Relaxed structures: Pm-3m CsBr(110) on Fm-3m ZrO2(110)

2 cells of CsBr(110) on 3 of ZrO2(110), with [1-10] along [1-1-2]; the film is strained by +3.0% and +3.0% in the plane and −1.6% along its normal. The learned potential PET-MAD placed the film on the substrate, for up to three pairs of terminations. DFT then relaxed up to 6 Å on each side of the interface, with the rest of the substrate held and the rest of the film rigid, and the same atoms of each slab alone.

The interface (12 Br, 12 Cs, 66 O and 33 Zr atoms), relaxed in r2SCAN+rVV10:
123
Lattice="3.5926 5.0807 0 -7.1852 5.0807 0 0 0 50.4" pbc="T T F"
O -5.389 3.863 7.362
O -1.797 3.863 7.362
O 1.796 3.863 7.362
O -5.389 6.308 7.363
O -1.796 6.308 7.363
O 1.797 6.308 7.363
Zr -3.592 5.079 7.626
Zr 0.001 5.079 7.626
Zr -3.592 10.16 7.626
Zr -1.795 2.539 9.017
Zr -5.387 7.62 9.017
Zr -1.795 7.62 9.017
O 0.001 1.272 9.199
O -3.591 3.796 9.198
O 0.002 3.796 9.198
O -3.592 6.353 9.199
O 0.001 6.353 9.199
O -3.591 8.877 9.198
O -1.796 1.271 10.993
O -5.389 3.819 10.993
O -1.796 3.819 10.993
O 1.797 3.819 10.993
O -5.388 6.352 10.993
O -1.796 6.352 10.993
Zr 0 0 11.066
Zr -3.593 5.081 11.066
Zr 0 5.081 11.066
O 0 1.27 12.782
Zr -1.796 2.54 12.782
Zr 1.796 2.54 12.782
O -3.593 3.81 12.782
O 0 3.81 12.782
O -3.593 6.351 12.782
O 0 6.351 12.782
Zr -1.796 7.621 12.782
O -3.593 8.891 12.782
Zr 0 0 14.578
O -1.796 1.27 14.578
O -5.389 3.811 14.578
O -1.796 3.811 14.578
O 1.796 3.81 14.578
Zr -3.593 5.081 14.578
Zr 0 5.081 14.578
O -5.389 6.351 14.578
O -1.796 6.351 14.578
O 0 1.27 16.374
Zr -1.796 2.54 16.374
Zr 1.796 2.54 16.374
O -3.593 3.81 16.374
O 0 3.81 16.374
O -3.593 6.351 16.374
O 0 6.351 16.374
Zr -1.796 7.621 16.374
O -3.593 8.891 16.374
Zr 0 0 18.17
O -1.796 1.27 18.17
O -5.389 3.811 18.17
O -1.796 3.811 18.17
O 1.796 3.81 18.17
Zr -3.593 5.081 18.17
Zr 0 5.081 18.17
O -5.389 6.351 18.17
O -1.796 6.351 18.17
O 0 1.27 19.967
Zr -1.796 2.54 19.967
Zr 1.796 2.54 19.967
O -3.593 3.81 19.967
O 0 3.81 19.967
O -3.593 6.351 19.967
O 0 6.351 19.967
Zr -1.796 7.621 19.967
O -3.593 8.891 19.967
O -5.378 4.094 21.646
Zr 0.009 0.017 21.673
O -1.793 4.08 21.745
Zr -3.586 5.102 21.706
Zr -0.004 5.144 21.7
O -1.859 1.534 21.787
O 1.783 4.051 21.796
O -5.364 6.591 21.8
O -1.762 6.622 21.834
O -0.069 1.082 23.499
O -3.505 8.66 23.514
O -3.643 3.602 23.612
O 0.041 6.094 23.644
O -3.556 6.157 23.63
O -0.045 3.548 23.668
Zr -5.388 7.52 23.717
Zr -1.847 2.382 23.835
Zr -1.744 7.445 23.847
Zr -3.577 10.004 25.048
Zr -3.628 4.99 25.244
O 1.877 3.777 25.349
Zr -0.015 4.814 25.257
O -5.482 6.238 25.312
O -1.903 3.772 25.456
O -1.691 6.221 25.468
O 1.847 6.223 25.503
O -1.803 8.866 25.544
Cs -0.083 7.506 27.913
Br 0.086 3.974 28.119
Br -3.684 5.966 28.08
Cs -0.023 0.113 28.364
Cs -1.836 5.024 31.051
Br 1.782 6.36 31.127
Cs -5.387 7.594 31.116
Br -1.873 8.81 31.102
Br -0.033 3.771 34.048
Cs 3.559 5.041 34.048
Br -3.626 6.312 34.048
Cs -0.033 7.582 34.048
Cs 1.763 2.501 37.021
Cs -1.83 5.041 37.021
Br 1.763 6.312 37.021
Br -1.83 8.852 37.021
Br -0.041 3.77 40.009
Cs 3.572 5.051 40.005
Br -3.634 6.31 40.009
Cs -0.021 7.591 40.005
Cs 1.764 2.5 42.966
Cs -1.828 5.04 42.966
Br 1.763 6.307 42.98
Br -1.83 8.847 42.98

The strained slab of Pm-3m CsBr(110) alone (12 Br and 12 Cs atoms), relaxed in r2SCAN+rVV10:
24
Lattice="3.5926 5.0807 0 -7.1852 5.0807 0 0 0 28" pbc="T T F"
Br -0.038 3.763 6.537
Br -3.63 6.306 6.548
Cs -0.027 7.586 6.561
Cs -3.632 10.098 6.562
Cs 1.752 2.497 9.528
Cs -1.827 5.045 9.521
Br 1.76 6.312 9.514
Br -1.833 8.85 9.52
Br -0.038 3.77 12.53
Cs 3.554 5.04 12.53
Br -3.631 6.31 12.53
Cs -0.038 7.58 12.53
Cs 1.758 2.499 15.503
Cs -1.835 5.04 15.503
Br 1.758 6.31 15.503
Br -1.835 8.85 15.503
Br -0.046 3.768 18.492
Cs 3.567 5.049 18.488
Br -3.639 6.308 18.492
Cs -0.026 7.589 18.488
Cs 1.759 2.498 21.448
Cs -1.833 5.039 21.448
Br 1.758 6.305 21.463
Br -1.835 8.845 21.463
